Relaxed surfaces of HfFe6Ge6 (P6/mmm)

Miller indices refer to the conventional cell with roughly a = 5.1 Å, c = 8.1 Å. A slab's termination, or an adsorbate's site, needn't be the most stable one. Unless it was free, the lattice is the bulk crystal's, which may come from another functional.

A (0001) slab (24 Fe, 24 Ge and 4 Hf atoms), relaxed in r2SCAN:
52
Lattice="5.0579 0 0 0 8.7606 0 0 0 31.2115" pbc="T T F"
Ge 0 5.896 7.41
Ge 2.529 7.245 7.41
Ge 0 0.051 8.778
Ge 2.529 4.329 8.778
Fe 2.529 -0.001 9.473
Fe 1.264 2.19 9.528
Fe 3.793 2.19 9.528
Fe 0 4.381 9.473
Fe 1.264 6.57 9.529
Fe 3.793 6.57 9.529
Ge 2.529 1.427 11.537
Ge 0 2.954 11.537
Ge 0 5.846 11.547
Ge 2.529 7.295 11.547
Hf 0 0.011 11.564
Hf 2.529 4.369 11.564
Fe 1.264 2.19 13.56
Fe 3.793 2.19 13.56
Fe 0 4.383 13.574
Fe 1.264 6.57 13.581
Fe 3.793 6.57 13.581
Fe 2.529 8.757 13.574
Ge 0 0.001 14.303
Ge 2.529 4.38 14.303
Ge 2.529 1.462 15.6
Ge 0 2.919 15.6
Ge 0 5.842 15.612
Ge 2.529 7.299 15.612
Ge 0 -0.001 16.909
Ge 2.529 4.381 16.909
Fe 2.529 0.003 17.637
Fe 1.264 2.19 17.631
Fe 3.793 2.19 17.631
Fe 0 4.377 17.637
Fe 1.264 6.57 17.652
Fe 3.793 6.57 17.652
Hf 2.529 4.391 19.647
Hf 0 8.75 19.647
Ge 2.529 1.466 19.665
Ge 0 2.915 19.665
Ge 0 5.807 19.674
Ge 2.529 7.334 19.674
Fe 2.529 0.001 21.738
Fe 1.264 2.19 21.683
Fe 3.793 2.19 21.683
Fe 0 4.379 21.738
Fe 1.264 6.57 21.683
Fe 3.793 6.57 21.683
Ge 2.529 4.432 22.433
Ge 0 8.709 22.433
Ge 2.529 1.515 23.802
Ge 0 2.866 23.802

A (0001) slab (12 Fe, 12 Ge and 2 Hf atoms, net moment 1.5 μB), relaxed in r2SCAN with the first 10 atoms held:
26
Lattice="5.0579 0 0 -2.529 4.3803 0 0 0 29.8974" pbc="T T F"
Fe 2.529 0 13.579
Fe -1.264 2.19 13.579
Fe 1.264 2.19 13.579
Ge 0 0 14.292
Ge 2.529 1.46 15.606
Ge 0 2.92 15.606
Ge 0 0 16.92
Fe 2.529 0 17.633
Fe -1.264 2.19 17.633
Fe 1.264 2.19 17.633
Ge 2.529 1.46 7.342
Ge 0 2.92 7.342
Ge 0 0 8.859
Fe 2.529 0 9.488
Fe -1.264 2.19 9.488
Fe 1.264 2.19 9.488
Ge 2.529 1.46 11.537
Ge 0 2.92 11.537
Hf 0 0 11.609
Hf 0 0 19.7
Ge 2.529 1.46 19.658
Ge 0 2.92 19.658
Fe 2.529 0 21.694
Fe -1.264 2.19 21.694
Fe 1.264 2.19 21.694
Ge 0 0 22.443

A (10-11) slab (18 Fe, 18 Ge and 3 Hf atoms), relaxed in r2SCAN:
39
Lattice="5.0579 0 0 2.529 9.2136 0 0 0 25.3113" pbc="T T F"
Ge 5.058 4.701 7.486
Ge 2.529 7.732 7.496
Fe 2.529 5.261 7.809
Ge 2.529 2.832 7.922
Fe 1.349 0.531 7.963
Fe 3.709 0.531 7.963
Hf 5.058 7.157 8.755
Ge 5.058 2.284 9.132
Fe 1.276 4.302 9.766
Fe 3.782 4.302 9.766
Fe 2.529 8.921 9.823
Ge 2.529 6.447 10.039
Ge 2.529 0.302 10.203
Ge 2.529 2.615 11.286
Ge 5.058 5.735 11.357
Fe 5.058 3.267 11.663
Fe 3.791 7.836 11.728
Fe 6.325 7.836 11.728
Ge 5.058 0.801 11.995
Hf 2.529 5.049 12.656
Ge 2.529 0.083 13.317
Fe 1.267 2.262 13.584
Fe 3.791 2.262 13.584
Fe 5.058 6.831 13.65
Ge 5.058 4.363 13.955
Ge 2.529 7.482 14.026
Ge 5.058 0.582 15.109
Ge 2.529 3.65 15.273
Fe 2.529 1.176 15.489
Fe 3.782 5.795 15.546
Fe 6.334 5.795 15.546
Ge 5.058 7.814 16.18
Hf 5.058 2.94 16.557
Fe 1.18 0.353 17.349
Fe 3.878 0.353 17.349
Ge 2.529 7.265 17.39
Fe 2.529 4.836 17.503
Ge 2.529 2.365 17.816
Ge 5.058 5.396 17.826

A (10-10) slab (18 Fe, 18 Ge and 3 Hf atoms), relaxed in r2SCAN with the first 13 atoms held:
39
Lattice="5.0579 0 0 0 8.1058 0 0 0 26.6808" pbc="T T F"
Ge 0 0 11.88
Ge 0 4.053 11.88
Fe 1.264 2.026 12.61
Fe 3.793 2.026 12.61
Fe 1.264 6.08 12.61
Fe 3.793 6.08 12.61
Ge 2.529 0 13.34
Ge 2.529 4.053 13.34
Hf 0 0 14.8
Fe 2.529 2.026 14.8
Ge 0 2.739 14.8
Ge 0 5.367 14.8
Fe 2.529 6.08 14.8
Ge 2.529 -0.001 7.489
Ge 2.529 4.052 7.57
Fe 1.335 2.011 8.332
Fe 3.723 2.011 8.332
Fe 1.335 6.093 8.333
Fe 3.722 6.093 8.333
Ge 0 4.052 8.511
Ge 0 8.105 8.692
Fe 0 2.016 10.416
Fe 0 6.089 10.417
Hf 2.529 8.105 10.419
Ge 2.529 2.788 10.475
Ge 2.529 5.316 10.475
Ge 2.529 0 16.205
Ge 2.529 4.053 16.327
Fe 1.266 2.014 16.981
Fe 3.792 2.014 16.981
Fe 1.266 6.092 16.981
Fe 3.792 6.092 16.981
Ge 0 0 17.823
Ge 0 4.053 17.807
Hf 2.529 0.001 18.978
Fe 0 2.03 19.096
Fe 0 6.076 19.097
Ge 2.529 2.729 19.277
Ge 2.529 5.379 19.278

A (11-20) slab (30 Fe, 30 Ge and 5 Hf atoms), relaxed in r2SCAN:
65
Lattice="8.1058 0 0 0 8.7606 0 0 0 27.6448" pbc="T T F"
Fe 1.987 2.053 7.762
Fe 6.119 6.707 7.764
Ge 7.996 2.855 8.486
Ge 4.086 2.98 8.541
Ge 4.019 5.782 8.54
Ge 0.11 5.907 8.486
Ge 5.338 0.028 8.796
Ge 2.766 8.732 8.796
Hf 8.105 0 8.923
Fe 1.956 4.344 8.891
Fe 6.149 4.417 8.891
Fe 6.091 2.173 9.952
Fe 2.014 6.588 9.952
Fe 1.997 2.232 10.12
Fe 6.11 6.529 10.121
Ge 4.06 1.459 11.205
Hf 0 4.38 11.164
Ge 4.046 7.301 11.203
Fe 6.094 0.003 11.32
Ge 8.089 1.496 11.295
Ge 2.776 4.407 11.299
Ge 5.33 4.354 11.299
Ge 0.017 7.265 11.296
Fe 2.011 8.758 11.32
Fe 2.016 2.183 12.593
Fe 6.073 2.19 12.567
Fe 2.034 6.57 12.567
Fe 6.09 6.578 12.593
Hf 0.002 0 13.822
Ge 5.34 0.006 13.822
Ge 4.049 2.913 13.822
Ge 8.094 2.935 13.822
Fe 2.017 4.385 13.822
Fe 6.09 4.375 13.822
Ge 0.012 5.825 13.822
Ge 4.057 5.847 13.822
Ge 2.767 8.754 13.822
Fe 2.016 2.183 15.052
Fe 6.073 2.19 15.078
Fe 2.034 6.57 15.078
Fe 6.09 6.578 15.052
Fe 6.094 0.003 16.325
Ge 8.089 1.496 16.349
Ge 2.776 4.407 16.346
Ge 5.33 4.354 16.346
Ge 0.017 7.265 16.349
Fe 2.011 8.758 16.325
Ge 4.06 1.459 16.44
Ge 4.046 7.301 16.441
Hf 0 4.38 16.48
Fe 1.997 2.232 17.525
Fe 6.11 6.529 17.524
Fe 6.091 2.173 17.693
Fe 2.014 6.588 17.693
Hf 8.105 0 18.722
Ge 5.338 0.028 18.849
Fe 1.956 4.344 18.754
Fe 6.149 4.417 18.754
Ge 2.766 8.732 18.848
Ge 4.086 2.98 19.104
Ge 4.019 5.782 19.104
Ge 7.996 2.855 19.158
Ge 0.11 5.907 19.159
Fe 1.987 2.053 19.882
Fe 6.119 6.707 19.881
